Relaxed structures: Pnnm Ti2Se(010) on Pnnm NiSb2(010)

3 cells of Ti2Se(010) on 6 of NiSb2(010), with [001] along [100]; the film is strained by +0.5% and −1.4% in the plane and +0.4% along its normal. The learned potential PET-MAD placed the film on the substrate, for up to three pairs of terminations. DFT then relaxed up to 6 Å on each side of the interface, with the rest of the substrate held and the rest of the film rigid, and the same atoms of each slab alone.

The interface (24 Ni, 48 Sb, 36 Se and 72 Ti atoms), relaxed in r2SCAN+rVV10:
180
Lattice="0 10.344 0 -11.5439 0 0 0 0 40.32" pbc="T T F"
Sb -7.698 3.718 6.968
Sb -3.85 3.718 6.968
Sb -0.002 3.718 6.968
Sb -7.698 8.89 6.968
Sb -3.85 8.89 6.968
Sb -0.002 8.89 6.968
Ni -9.622 2.536 8.073
Ni -5.774 2.536 8.073
Ni -1.926 2.536 8.073
Ni -9.622 7.708 8.073
Ni -5.774 7.708 8.073
Ni -1.926 7.708 8.073
Sb -7.696 0.966 8.6
Sb -3.848 0.966 8.6
Sb 0 0.966 8.6
Sb -7.696 6.138 8.6
Sb -3.848 6.138 8.6
Sb 0 6.138 8.6
Sb -9.621 3.743 10.196
Sb -5.773 3.743 10.196
Sb -1.925 3.743 10.196
Sb -9.621 8.915 10.196
Sb -5.773 8.915 10.196
Sb -1.925 8.915 10.196
Ni -7.697 0.005 11.042
Ni -3.849 0.005 11.042
Ni -0.001 0.005 11.042
Ni -7.697 5.177 11.042
Ni -3.849 5.177 11.042
Ni -0.001 5.177 11.042
Sb -9.62 1.45 11.915
Sb -5.772 1.45 11.915
Sb -1.924 1.45 11.915
Sb -9.62 6.622 11.915
Sb -5.772 6.622 11.915
Sb -1.924 6.622 11.915
Sb -7.687 4.039 13.277
Sb -3.855 4.04 13.291
Sb -0.025 4.068 13.314
Sb -7.713 9.24 13.323
Sb -3.86 9.183 13.288
Sb -11.53 9.257 13.36
Ni -5.758 2.555 14.127
Ni -9.638 2.618 14.154
Ni -1.937 2.584 14.159
Ni -5.808 7.797 14.179
Ni -1.911 7.77 14.176
Ni -9.613 7.8 14.251
Sb -3.827 1.083 15.036
Sb -7.741 1.177 15.03
Sb -7.708 6.295 15.04
Sb -3.885 6.373 14.965
Sb -11.536 1.193 15.148
Sb -11.522 6.359 15.102
Sb -9.808 3.861 16.323
Sb -5.706 3.614 16.369
Sb -2.016 3.798 16.367
Sb -1.864 8.883 16.495
Sb -5.822 8.878 16.584
Sb -9.651 8.994 16.611
Ni -7.673 4.943 17.178
Ni -3.958 5.163 17.17
Ni -7.736 0.127 17.295
Ni -0.11 5.163 17.331
Ni -3.787 10.206 17.336
Ni -0.107 0.028 17.408
Sb -5.722 1.273 18.017
Sb -2.037 1.552 18.096
Sb -2.125 6.497 18.094
Sb -5.903 6.333 18.315
Sb -8.805 6.789 18.456
Sb -8.346 2.761 18.564
Ti -3.927 8.092 19.626
Se -10.925 0.976 19.689
Se -11.086 4.486 19.729
Ti -3.857 4.585 19.688
Ti -3.892 0.999 19.939
Se -11.148 8.014 19.884
Ti -1.392 9.755 20.172
Ti -7.16 1.098 20.542
Ti -1.168 2.722 20.52
Ti -7.17 4.613 20.457
Ti -1.216 6.204 20.538
Ti -7.147 7.875 20.532
Ti -9.608 2.788 20.995
Se -5.293 2.852 21.017
Ti -9.616 6.244 21.028
Ti -9.565 9.651 21.031
Se -5.365 9.654 21.018
Se -5.178 6.248 21.194
Se -2.484 8.001 21.821
Se -2.443 1.041 21.922
Se -2.473 4.47 21.852
Ti -11.459 1.009 22.426
Ti -11.49 4.487 22.494
Ti -11.488 7.988 22.499
Se -8.876 1.062 22.76
Se -8.893 4.502 22.752
Se -8.876 7.95 22.785
Ti -7.045 2.797 22.897
Ti -7.058 6.213 22.917
Ti -7.05 9.682 22.916
Ti -4.768 1.067 22.96
Ti -4.754 4.499 22.989
Ti -4.742 7.969 22.995
Ti -1.991 6.237 23.73
Ti -1.965 9.665 23.748
Ti -1.96 2.775 23.759
Ti -10.141 2.781 24.318
Ti -10.135 6.223 24.321
Ti -10.136 9.686 24.325
Ti -7.38 1.052 25.109
Ti -5.067 2.776 25.132
Ti -7.38 4.5 25.109
Ti -5.067 6.224 25.132
Ti -7.38 7.948 25.109
Ti -5.067 9.672 25.132
Se -3.233 1.056 25.266
Se -3.233 4.504 25.266
Se -3.233 7.952 25.266
Ti -0.635 1.053 25.614
Ti -0.635 4.501 25.614
Ti -0.635 7.949 25.614
Se -9.678 1.066 26.206
Se -9.678 4.514 26.206
Se -9.678 7.962 26.206
Se -6.84 2.774 27.018
Ti -2.474 2.784 27.004
Se -6.84 6.222 27.018
Ti -2.474 6.231 27.004
Se -6.84 9.67 27.018
Ti -2.474 9.68 27.004
Ti -4.991 1.056 27.49
Ti -4.991 4.503 27.49
Ti -4.991 7.952 27.49
Ti -10.762 2.78 27.834
Ti -10.762 6.228 27.834
Ti -10.762 9.676 27.834
Ti -8.252 1.053 28.3
Se -1.066 1.058 28.299
Ti -8.252 4.501 28.3
Se -1.066 4.505 28.299
Ti -8.252 7.949 28.3
Se -1.066 7.953 28.299
Se -3.897 2.779 29.071
Se -3.897 6.227 29.071
Se -3.897 9.675 29.071
Ti -6.399 2.777 29.686
Ti -6.399 6.225 29.686
Ti -6.399 9.673 29.686
Se -9.026 2.779 29.999
Se -9.026 6.227 29.999
Se -9.026 9.675 29.999
Ti -10.861 1.055 30.214
Ti -1.622 2.781 30.218
Ti -10.861 4.503 30.214
Ti -1.622 6.229 30.218
Ti -10.861 7.951 30.214
Ti -1.622 9.677 30.218
Ti -4.359 1.055 30.935
Ti -4.359 4.503 30.935
Ti -4.359 7.951 30.935
Ti -7.76 1.052 31.519
Ti -7.76 4.5 31.519
Ti -7.76 7.948 31.519
Ti -10.451 2.78 32.305
Ti -10.451 6.228 32.305
Ti -10.451 9.676 32.305
Ti -1.218 1.056 32.355
Ti -1.218 4.504 32.355
Ti -1.218 7.952 32.355
Ti -5.809 2.774 32.509
Ti -5.809 6.222 32.509
Ti -5.809 9.67 32.509
Se -3.183 2.779 32.56
Se -3.183 6.227 32.56
Se -3.183 9.675 32.56
Se -8.148 2.777 33.44
Se -8.148 6.225 33.44
Se -8.148 9.673 33.44

The strained slab of Pnnm Ti2Se(010) alone (36 Se and 72 Ti atoms), relaxed in r2SCAN+rVV10:
108
Lattice="0 10.344 0 -11.5439 0 0 0 0 26.88" pbc="T T F"
Se -11.106 1.026 6.572
Se -11.106 4.474 6.572
Se -11.104 7.922 6.571
Ti -3.719 1.027 6.724
Ti -3.72 4.472 6.724
Ti -3.718 7.921 6.724
Ti -1.384 2.749 7.223
Ti -1.383 6.2 7.223
Ti -1.383 9.645 7.223
Ti -7.391 1.025 7.578
Ti -7.391 4.473 7.578
Ti -7.391 7.921 7.577
Se -5.408 2.749 7.658
Se -5.408 6.197 7.657
Se -5.408 9.645 7.657
Ti -9.671 2.751 7.912
Ti -9.671 6.197 7.912
Ti -9.671 9.647 7.912
Se -2.467 1.025 8.789
Se -2.467 4.474 8.789
Se -2.467 7.922 8.79
Ti -11.502 1.027 9.305
Ti -11.502 4.475 9.305
Ti -11.502 7.923 9.305
Se -8.925 1.026 9.679
Ti -7.059 2.749 9.733
Se -8.925 4.474 9.679
Ti -7.059 6.197 9.733
Se -8.925 7.922 9.679
Ti -7.059 9.645 9.733
Ti -4.793 1.024 9.768
Ti -4.793 4.473 9.768
Ti -4.793 7.92 9.768
Ti -1.974 2.75 10.638
Ti -1.974 6.198 10.638
Ti -1.974 9.646 10.638
Ti -10.173 2.753 11.189
Ti -10.173 6.201 11.189
Ti -10.173 9.649 11.188
Ti -7.398 1.022 11.957
Ti -5.085 2.746 11.981
Ti -7.398 4.47 11.957
Ti -5.085 6.194 11.981
Ti -7.398 7.918 11.957
Ti -5.085 9.642 11.981
Se -3.251 1.026 12.114
Se -3.251 4.474 12.114
Se -3.251 7.922 12.114
Ti -0.653 1.023 12.463
Ti -0.653 4.471 12.463
Ti -0.653 7.919 12.463
Se -9.696 1.036 13.055
Se -9.696 4.484 13.055
Se -9.696 7.932 13.055
Se -6.858 2.744 13.866
Ti -2.492 2.753 13.853
Se -6.858 6.192 13.866
Ti -2.492 6.201 13.853
Se -6.858 9.64 13.866
Ti -2.492 9.649 13.853
Ti -5.009 1.025 14.339
Ti -5.009 4.473 14.339
Ti -5.009 7.921 14.339
Ti -10.78 2.75 14.683
Ti -10.78 6.198 14.683
Ti -10.78 9.646 14.683
Ti -8.27 1.023 15.149
Se -1.084 1.027 15.148
Ti -8.27 4.471 15.149
Se -1.084 4.475 15.148
Ti -8.27 7.919 15.149
Se -1.084 7.923 15.148
Se -3.915 2.749 15.919
Se -3.915 6.197 15.919
Se -3.915 9.645 15.919
Ti -6.416 2.747 16.535
Ti -6.416 6.195 16.535
Ti -6.416 9.643 16.535
Se -9.043 2.749 16.848
Se -9.043 6.197 16.848
Se -9.043 9.645 16.848
Ti -10.879 1.025 17.063
Ti -1.639 2.751 17.067
Ti -10.879 4.473 17.063
Ti -1.639 6.199 17.067
Ti -10.879 7.921 17.063
Ti -1.639 9.647 17.067
Ti -4.377 1.025 17.784
Ti -4.377 4.473 17.784
Ti -4.377 7.921 17.784
Ti -7.778 1.022 18.368
Ti -7.778 4.47 18.368
Ti -7.778 7.918 18.368
Ti -1.236 1.026 19.203
Ti -10.469 2.75 19.154
Ti -1.236 4.474 19.203
Ti -10.469 6.198 19.154
Ti -1.236 7.922 19.203
Ti -10.469 9.646 19.154
Ti -5.826 2.744 19.357
Se -3.201 2.749 19.409
Ti -5.826 6.192 19.357
Se -3.201 6.197 19.409
Ti -5.826 9.64 19.357
Se -3.201 9.645 19.409
Se -8.165 2.747 20.288
Se -8.165 6.195 20.288
Se -8.165 9.643 20.288

The interface (24 Ni, 48 Sb, 36 Se and 72 Ti atoms), relaxed in r2SCAN+rVV10:
180
Lattice="0 10.344 0 -11.5439 0 0 0 0 40.96" pbc="T T F"
Sb -7.698 3.718 6.749
Sb -3.85 3.718 6.749
Sb -0.002 3.718 6.749
Sb -7.698 8.89 6.749
Sb -3.85 8.89 6.749
Sb -0.002 8.89 6.749
Ni -9.622 2.536 7.854
Ni -5.774 2.536 7.854
Ni -1.926 2.536 7.854
Ni -9.622 7.708 7.854
Ni -5.774 7.708 7.854
Ni -1.926 7.708 7.854
Sb -7.696 0.966 8.381
Sb -3.848 0.966 8.381
Sb 0 0.966 8.381
Sb -7.696 6.138 8.381
Sb -3.848 6.138 8.381
Sb 0 6.138 8.381
Sb -9.621 3.743 9.977
Sb -5.773 3.743 9.977
Sb -1.925 3.743 9.977
Sb -9.621 8.915 9.977
Sb -5.773 8.915 9.977
Sb -1.925 8.915 9.977
Ni -7.697 0.005 10.823
Ni -3.849 0.005 10.823
Ni -0.001 0.005 10.823
Ni -7.697 5.177 10.823
Ni -3.849 5.177 10.823
Ni -0.001 5.177 10.823
Sb -9.62 1.45 11.696
Sb -5.772 1.45 11.696
Sb -1.924 1.45 11.696
Sb -9.62 6.622 11.696
Sb -5.772 6.622 11.696
Sb -1.924 6.622 11.696
Sb -7.763 4.106 13.102
Sb -3.825 4.087 13.086
Sb 0 4.066 13.104
Sb -11.533 9.229 13.11
Sb -3.837 9.243 13.084
Sb -7.735 9.259 13.121
Ni -5.815 2.645 13.844
Ni -1.908 2.587 13.93
Ni -5.783 7.802 13.942
Ni -9.654 2.605 13.971
Ni -9.623 7.804 14.018
Ni -1.926 7.812 13.966
Sb -3.914 1.246 14.795
Sb -0.004 6.363 14.834
Sb -0.005 1.148 14.873
Sb -7.707 1.227 14.891
Sb -7.708 6.385 14.918
Sb -3.865 6.399 14.852
Sb -5.751 3.822 16.001
Sb -5.837 9.181 16.023
Sb -1.871 3.63 16.226
Sb -9.649 3.64 16.305
Sb -2.036 8.938 16.322
Sb -9.569 8.924 16.415
Ni -3.781 5.042 16.918
Ni -0.015 5.144 17.047
Ni -3.918 0.154 17.054
Ni -7.741 5.094 17.059
Ni -7.779 0.159 17.227
Ni -0.036 10.322 17.172
Sb -2.022 6.514 17.906
Sb -1.913 1.388 18.101
Ti -4.24 2.92 18.194
Sb -9.659 6.459 18.174
Sb -9.759 1.477 18.3
Se -5.888 0.777 18.52
Se -6.217 7.635 18.562
Se -6.407 4.157 18.794
Ti -4.497 5.906 19.2
Ti -4.378 9.18 19.184
Sb -11.511 4.2 19.388
Sb -11.421 8.954 19.413
Ti -7.652 9.358 19.743
Ti -7.525 2.217 19.858
Ti -7.578 6.001 19.912
Se -3.295 4.026 20.514
Se -3.262 0.57 20.733
Se -3.216 7.568 20.706
Ti -5.756 0.618 21.205
Ti -10.294 2.391 21.288
Ti -5.758 4.104 21.34
Ti -5.766 7.639 21.274
Ti -10.281 5.883 21.382
Se -8.36 0.664 21.647
Se -8.389 4.112 21.572
Se -8.386 7.636 21.626
Ti -0.962 0.636 21.725
Ti -10.261 9.345 21.732
Ti -1.059 4.121 21.78
Ti -0.95 7.611 21.763
Ti -3.756 2.387 22.486
Ti -3.758 5.811 22.478
Ti -3.815 9.26 22.57
Ti -7.089 2.397 23.122
Ti -7.118 5.862 23.128
Ti -7.069 9.302 23.167
Ti -9.923 0.729 23.841
Ti -0.664 2.383 23.849
Ti -9.928 4.118 23.771
Ti -0.651 5.845 23.846
Ti -9.924 7.531 23.842
Ti -0.671 9.301 23.877
Se -2.502 4.117 24.048
Se -2.508 0.676 24.058
Se -2.497 7.553 24.061
Ti -5.113 0.676 24.402
Ti -5.118 4.122 24.37
Ti -5.112 7.556 24.404
Se -7.623 0.682 24.963
Se -7.623 4.13 24.963
Se -7.623 7.578 24.963
Se -10.462 2.386 25.778
Ti -3.283 2.398 25.764
Se -10.462 5.834 25.778
Ti -3.283 5.846 25.764
Se -10.462 9.282 25.778
Ti -3.283 9.294 25.764
Ti -0.765 0.672 26.251
Ti -0.765 4.12 26.251
Ti -0.765 7.568 26.251
Ti -6.539 2.394 26.593
Ti -6.539 5.842 26.593
Ti -6.539 9.29 26.593
Ti -9.058 0.672 27.075
Se -4.69 0.661 27.064
Ti -9.058 4.12 27.075
Se -4.69 4.109 27.064
Ti -9.058 7.568 27.075
Se -4.69 7.557 27.064
Se -1.851 2.407 27.879
Se -1.851 5.855 27.879
Se -1.851 9.303 27.879
Ti -10.892 2.399 28.45
Ti -10.892 5.847 28.45
Ti -10.892 9.295 28.45
Se -8.312 2.395 28.799
Se -8.312 5.843 28.799
Se -8.312 9.291 28.799
Ti -6.468 0.67 28.944
Ti -4.166 2.395 28.943
Ti -6.468 4.118 28.944
Ti -4.166 5.843 28.943
Ti -6.468 7.566 28.944
Ti -4.166 9.291 28.943
Ti -1.364 0.679 29.724
Ti -1.364 4.127 29.724
Ti -1.364 7.575 29.724
Ti -9.553 0.673 30.366
Ti -9.553 4.121 30.366
Ti -9.553 7.569 30.366
Ti -6.808 2.393 31.001
Ti -6.808 5.841 31.001
Ti -6.808 9.289 31.001
Ti -4.599 0.674 31.101
Ti -4.599 4.122 31.101
Ti -4.599 7.57 31.101
Se -2.717 2.399 31.227
Se -2.717 5.847 31.227
Se -2.717 9.295 31.227
Ti -0.043 2.403 31.544
Ti -0.043 5.851 31.544
Ti -0.043 9.299 31.544
Se -8.964 2.4 32.337
Se -8.964 5.848 32.337
Se -8.964 9.296 32.337
Ti -1.8 0.676 32.843
Ti -1.8 4.124 32.843
Ti -1.8 7.572 32.843
Ti -10.557 0.674 33.336
Ti -10.557 4.122 33.336
Ti -10.557 7.571 33.336
Se -0.628 2.4 34.294
Se -0.628 5.848 34.294
Se -0.628 9.296 34.294

The strained slab of Pnnm Ti2Se(010) alone (36 Se and 72 Ti atoms), relaxed in r2SCAN+rVV10:
108
Lattice="0 10.344 0 -11.5439 0 0 0 0 28.8" pbc="T T F"
Se -6.423 0.733 6.503
Se -6.423 4.181 6.503
Se -6.423 7.629 6.503
Ti -4.79 2.457 7.447
Ti -4.79 5.905 7.447
Ti -4.79 9.353 7.447
Ti -7.612 2.457 7.932
Ti -7.612 5.905 7.932
Ti -7.612 9.353 7.932
Se -3.182 0.733 8.447
Se -3.182 4.181 8.447
Se -3.182 7.629 8.447
Ti -5.799 0.734 9.252
Ti -5.799 4.182 9.252
Ti -5.799 7.63 9.252
Se -8.435 0.733 9.605
Ti -10.346 2.455 9.633
Se -8.435 4.181 9.605
Ti -10.347 5.903 9.633
Se -8.435 7.629 9.605
Ti -10.346 9.351 9.633
Ti -1.021 0.732 9.788
Ti -1.021 4.179 9.788
Ti -1.021 7.628 9.788
Ti -3.777 2.457 10.421
Ti -3.777 5.905 10.421
Ti -3.777 9.353 10.421
Ti -7.118 2.46 11.116
Ti -7.119 5.908 11.116
Ti -7.118 9.356 11.117
Ti -9.938 0.729 11.821
Ti -0.692 2.455 11.838
Ti -9.938 4.176 11.821
Ti -0.692 5.903 11.837
Ti -9.938 7.625 11.821
Ti -0.692 9.351 11.838
Se -2.545 0.732 12.006
Se -2.545 4.18 12.006
Se -2.545 7.628 12.006
Ti -5.133 0.732 12.36
Ti -5.133 4.18 12.36
Ti -5.133 7.628 12.36
Se -7.636 0.741 12.943
Se -7.636 4.189 12.943
Se -7.636 7.637 12.943
Ti -3.297 2.457 13.743
Ti -3.297 5.905 13.743
Ti -3.297 9.353 13.743
Se -10.476 2.445 13.758
Se -10.476 5.893 13.758
Se -10.476 9.341 13.758
Ti -0.778 0.731 14.23
Ti -0.778 4.179 14.23
Ti -0.778 7.627 14.23
Ti -6.552 2.453 14.573
Ti -6.552 5.901 14.573
Ti -6.552 9.349 14.573
Se -4.704 0.72 15.043
Se -4.704 4.168 15.043
Se -4.704 7.616 15.043
Ti -9.072 0.731 15.055
Ti -9.072 4.179 15.055
Ti -9.072 7.627 15.055
Se -1.865 2.466 15.859
Se -1.865 5.914 15.859
Se -1.865 9.362 15.859
Ti -10.905 2.458 16.43
Ti -10.905 5.906 16.43
Ti -10.905 9.354 16.43
Se -8.326 2.454 16.779
Se -8.326 5.902 16.779
Se -8.326 9.35 16.779
Ti -6.481 0.729 16.924
Ti -4.179 2.454 16.923
Ti -6.481 4.177 16.924
Ti -4.179 5.902 16.923
Ti -6.481 7.625 16.924
Ti -4.179 9.35 16.923
Ti -1.378 0.738 17.704
Ti -1.378 4.186 17.704
Ti -1.378 7.634 17.704
Ti -9.566 0.732 18.346
Ti -9.566 4.18 18.346
Ti -9.566 7.628 18.346
Ti -6.822 2.452 18.98
Ti -6.822 5.9 18.98
Ti -6.822 9.348 18.98
Ti -4.613 0.733 19.081
Ti -4.613 4.181 19.081
Ti -4.613 7.629 19.081
Se -2.731 2.458 19.206
Se -2.731 5.906 19.206
Se -2.731 9.354 19.206
Ti -0.056 2.462 19.523
Ti -0.056 5.91 19.523
Ti -0.056 9.358 19.523
Se -8.977 2.459 20.316
Se -8.977 5.907 20.316
Se -8.977 9.355 20.316
Ti -1.814 0.735 20.823
Ti -1.814 4.183 20.823
Ti -1.814 7.631 20.823
Ti -10.57 0.733 21.315
Ti -10.57 4.181 21.315
Ti -10.57 7.629 21.315
Se -0.642 2.459 22.273
Se -0.642 5.907 22.273
Se -0.642 9.355 22.273

The interface (24 Ni, 48 Sb, 36 Se and 72 Ti atoms), relaxed in r2SCAN+rVV10:
180
Lattice="0 10.344 0 -11.5439 0 0 0 0 40.32" pbc="T T F"
Sb -7.698 3.718 6.934
Sb -3.85 3.718 6.934
Sb -0.002 3.718 6.934
Sb -7.698 8.89 6.934
Sb -3.85 8.89 6.934
Sb -0.002 8.89 6.934
Ni -9.622 2.536 8.039
Ni -5.774 2.536 8.039
Ni -1.926 2.536 8.039
Ni -9.622 7.708 8.039
Ni -5.774 7.708 8.039
Ni -1.926 7.708 8.039
Sb -7.696 0.966 8.566
Sb -3.848 0.966 8.566
Sb 0 0.966 8.566
Sb -7.696 6.138 8.566
Sb -3.848 6.138 8.566
Sb 0 6.138 8.566
Sb -9.621 3.743 10.162
Sb -5.773 3.743 10.162
Sb -1.925 3.743 10.162
Sb -9.621 8.915 10.162
Sb -5.773 8.915 10.162
Sb -1.925 8.915 10.162
Ni -7.697 0.005 11.008
Ni -3.849 0.005 11.008
Ni -0.001 0.005 11.008
Ni -7.697 5.177 11.008
Ni -3.849 5.177 11.008
Ni -0.001 5.177 11.008
Sb -9.62 1.45 11.881
Sb -5.772 1.45 11.881
Sb -1.924 1.45 11.881
Sb -9.62 6.622 11.881
Sb -5.772 6.622 11.881
Sb -1.924 6.622 11.881
Sb -3.846 4.003 13.229
Sb -7.701 9.225 13.244
Sb -3.829 9.209 13.223
Sb -11.515 4.088 13.339
Sb -7.718 4.077 13.301
Sb -11.535 9.288 13.321
Ni -5.803 2.603 14.122
Ni -9.62 7.794 14.146
Ni -5.772 7.771 14.063
Ni -1.893 7.764 14.091
Ni -1.887 2.62 14.155
Ni -9.608 2.656 14.265
Sb -3.831 1.201 14.876
Sb -3.832 6.327 14.864
Sb -7.711 1.144 14.999
Sb -7.711 6.353 15.032
Sb -11.508 6.363 15.116
Sb -11.521 1.222 15.189
Sb -5.628 8.863 16.287
Sb -1.937 8.835 16.365
Sb -9.722 9.011 16.354
Sb -5.848 3.692 16.464
Sb -1.908 3.724 16.531
Sb -9.573 3.888 16.645
Ni -3.922 5.146 17.019
Ni -3.798 10.334 16.992
Ni -7.59 10.153 17.131
Ni -0.094 5.264 17.358
Ni -7.593 5.37 17.363
Ni -0.121 10.221 17.361
Sb -5.619 1.272 18.034
Sb -2.205 6.589 18.053
Sb -2.065 1.283 18.156
Sb -5.546 6.676 18.157
Sb -8.316 7.609 18.481
Sb -8.489 1.473 18.649
Se -10.965 6.077 19.717
Se -10.999 9.687 19.675
Se -11.053 2.829 19.834
Ti -1.868 9.798 20.34
Ti -6.355 4.524 20.457
Ti -1.835 2.603 20.599
Ti -6.327 7.835 20.644
Ti -6.407 1.075 20.693
Ti -1.764 6.201 20.714
Ti -8.647 9.637 20.714
Se -4.458 9.634 20.678
Se -4.412 2.816 20.755
Ti -8.645 6.078 20.819
Ti -8.707 2.894 20.904
Se -4.357 6.137 20.934
Ti -11.34 7.934 21.588
Ti -11.332 1.034 21.679
Ti -11.32 4.473 21.724
Ti -3.253 1.008 22.288
Ti -3.192 7.956 22.298
Ti -3.151 4.451 22.384
Ti -8.215 7.933 22.937
Ti -8.226 1.036 22.951
Ti -5.971 2.787 22.966
Ti -8.245 4.488 23.013
Ti -5.953 6.18 23.008
Ti -5.97 9.637 22.97
Se -10.065 9.645 23.141
Se -10.079 2.752 23.236
Se -10.064 6.227 23.196
Ti -1.153 6.245 23.537
Ti -1.157 9.651 23.515
Ti -1.169 2.725 23.556
Se -3.68 9.649 24.139
Se -3.689 2.73 24.154
Se -3.668 6.217 24.165
Ti -10.865 1.008 24.914
Se -6.499 1.031 24.894
Ti -10.861 4.497 24.929
Se -6.486 4.475 24.912
Se -6.499 7.925 24.9
Ti -10.853 7.951 24.907
Ti -8.342 2.753 25.391
Ti -8.342 6.201 25.391
Ti -8.342 9.649 25.391
Ti -2.572 1.03 25.734
Ti -2.572 4.478 25.734
Ti -2.572 7.926 25.734
Ti -5.092 2.752 26.216
Se -0.724 2.763 26.204
Ti -5.092 6.2 26.216
Se -0.724 6.211 26.204
Ti -5.092 9.648 26.216
Se -0.724 9.659 26.204
Se -9.429 1.018 27.02
Se -9.429 4.466 27.02
Se -9.429 7.914 27.02
Ti -6.926 1.025 27.609
Ti -6.926 4.473 27.609
Ti -6.926 7.92 27.609
Se -4.334 1.032 27.956
Se -4.334 4.48 27.956
Se -4.334 7.928 27.956
Ti -0.184 1.033 28.115
Ti -2.499 2.758 28.091
Ti -0.184 4.481 28.115
Ti -2.499 6.206 28.091
Ti -0.184 7.929 28.115
Ti -2.499 9.654 28.091
Ti -8.948 2.748 28.885
Ti -8.948 6.196 28.885
Ti -8.948 9.644 28.885
Ti -5.632 2.754 29.432
Ti -5.632 6.202 29.432
Ti -5.632 9.65 29.432
Ti -2.835 1.033 30.32
Ti -0.552 2.754 30.314
Ti -2.835 4.481 30.32
Ti -0.552 6.202 30.314
Ti -2.835 7.929 30.32
Ti -0.552 9.65 30.314
Se -10.234 1.029 30.37
Se -10.234 4.477 30.37
Se -10.234 7.925 30.37
Ti -7.66 1.024 30.764
Ti -7.66 4.472 30.764
Ti -7.66 7.92 30.764
Se -5.161 1.031 31.271
Se -5.161 4.479 31.271
Se -5.161 7.927 31.271
Ti -9.481 2.751 32.116
Ti -9.481 6.199 32.116
Ti -9.481 9.646 32.116
Ti -0.266 1.028 32.434
Se -2.223 2.755 32.414
Ti -0.266 4.476 32.434
Se -2.223 6.202 32.414
Ti -0.266 7.923 32.434
Se -2.223 9.65 32.414
Ti -6.325 2.756 32.756
Ti -6.325 6.204 32.756
Ti -6.325 9.652 32.756
Ti -3.969 1.029 33.35
Ti -3.969 4.477 33.35
Ti -3.969 7.925 33.35
Se -8.111 1.029 33.487
Se -8.111 4.477 33.487
Se -8.111 7.925 33.487

The strained slab of Pnnm Ti2Se(010) alone (36 Se and 72 Ti atoms), relaxed in r2SCAN+rVV10:
108
Lattice="0 10.344 0 -11.5439 0 0 0 0 26.88" pbc="T T F"
Se -10.893 2.774 6.554
Se -10.893 6.221 6.555
Se -10.893 9.669 6.555
Se -4.312 2.772 7.413
Ti -1.688 2.771 7.444
Se -4.31 6.22 7.414
Ti -1.687 6.219 7.446
Se -4.311 9.668 7.414
Ti -1.688 9.673 7.445
Ti -6.3 1.048 7.621
Ti -6.299 4.497 7.62
Ti -6.299 7.943 7.62
Ti -8.594 2.774 7.7
Ti -8.593 6.221 7.7
Ti -8.594 9.667 7.7
Ti -11.303 1.05 8.47
Ti -11.303 4.497 8.47
Ti -11.304 7.946 8.47
Ti -3.155 1.048 9.064
Ti -3.154 4.496 9.064
Ti -3.152 7.944 9.064
Ti -8.21 1.049 9.784
Ti -5.929 2.772 9.76
Ti -8.21 4.497 9.785
Ti -5.929 6.219 9.76
Ti -8.21 7.944 9.785
Ti -5.929 9.667 9.76
Se -10.052 2.774 10.021
Se -10.052 6.222 10.021
Se -10.052 9.67 10.021
Ti -1.139 2.774 10.328
Ti -1.139 6.222 10.328
Ti -1.139 9.67 10.328
Se -3.648 2.772 10.925
Se -3.648 6.22 10.925
Se -3.648 9.668 10.925
Se -6.472 1.046 11.718
Ti -10.839 1.052 11.736
Ti -10.839 4.499 11.736
Se -6.472 4.494 11.718
Ti -10.839 7.947 11.736
Se -6.472 7.942 11.718
Ti -8.317 2.77 12.195
Ti -8.317 6.218 12.195
Ti -8.317 9.666 12.195
Ti -2.547 1.047 12.537
Ti -2.547 4.495 12.537
Ti -2.547 7.943 12.537
Ti -5.067 2.769 13.019
Se -0.699 2.78 13.008
Ti -5.067 6.217 13.019
Se -0.699 6.228 13.008
Ti -5.067 9.665 13.019
Se -0.699 9.676 13.008
Se -9.403 1.035 13.823
Se -9.403 4.483 13.823
Se -9.403 7.931 13.823
Ti -6.901 1.042 14.412
Ti -6.901 4.49 14.412
Ti -6.901 7.938 14.412
Se -4.309 1.049 14.759
Se -4.309 4.497 14.759
Se -4.309 7.945 14.759
Ti -0.159 1.051 14.919
Ti -2.474 2.775 14.894
Ti -0.159 4.499 14.919
Ti -2.474 6.223 14.894
Ti -0.159 7.947 14.919
Ti -2.474 9.671 14.894
Ti -8.922 2.765 15.688
Ti -8.922 6.213 15.688
Ti -8.922 9.661 15.688
Ti -5.606 2.772 16.236
Ti -5.606 6.22 16.236
Ti -5.606 9.668 16.236
Ti -2.81 1.05 17.123
Ti -0.527 2.772 17.117
Ti -2.81 4.498 17.123
Ti -0.527 6.22 17.117
Ti -2.81 7.946 17.123
Ti -0.527 9.668 17.117
Se -10.209 1.046 17.173
Se -10.209 4.494 17.173
Se -10.209 7.942 17.173
Ti -7.635 1.041 17.567
Ti -7.635 4.489 17.567
Ti -7.635 7.937 17.567
Se -5.136 1.049 18.075
Se -5.136 4.497 18.075
Se -5.136 7.945 18.075
Ti -9.456 2.768 18.919
Ti -9.456 6.216 18.919
Ti -9.456 9.664 18.919
Ti -0.241 1.045 19.237
Se -2.198 2.772 19.218
Ti -0.241 4.493 19.237
Se -2.198 6.22 19.218
Ti -0.241 7.941 19.237
Se -2.198 9.668 19.218
Ti -6.3 2.773 19.56
Ti -6.3 6.221 19.56
Ti -6.3 9.669 19.56
Ti -3.944 1.046 20.153
Ti -3.944 4.494 20.153
Ti -3.944 7.942 20.153
Se -8.086 1.047 20.291
Se -8.086 4.495 20.291
Se -8.086 7.943 20.291
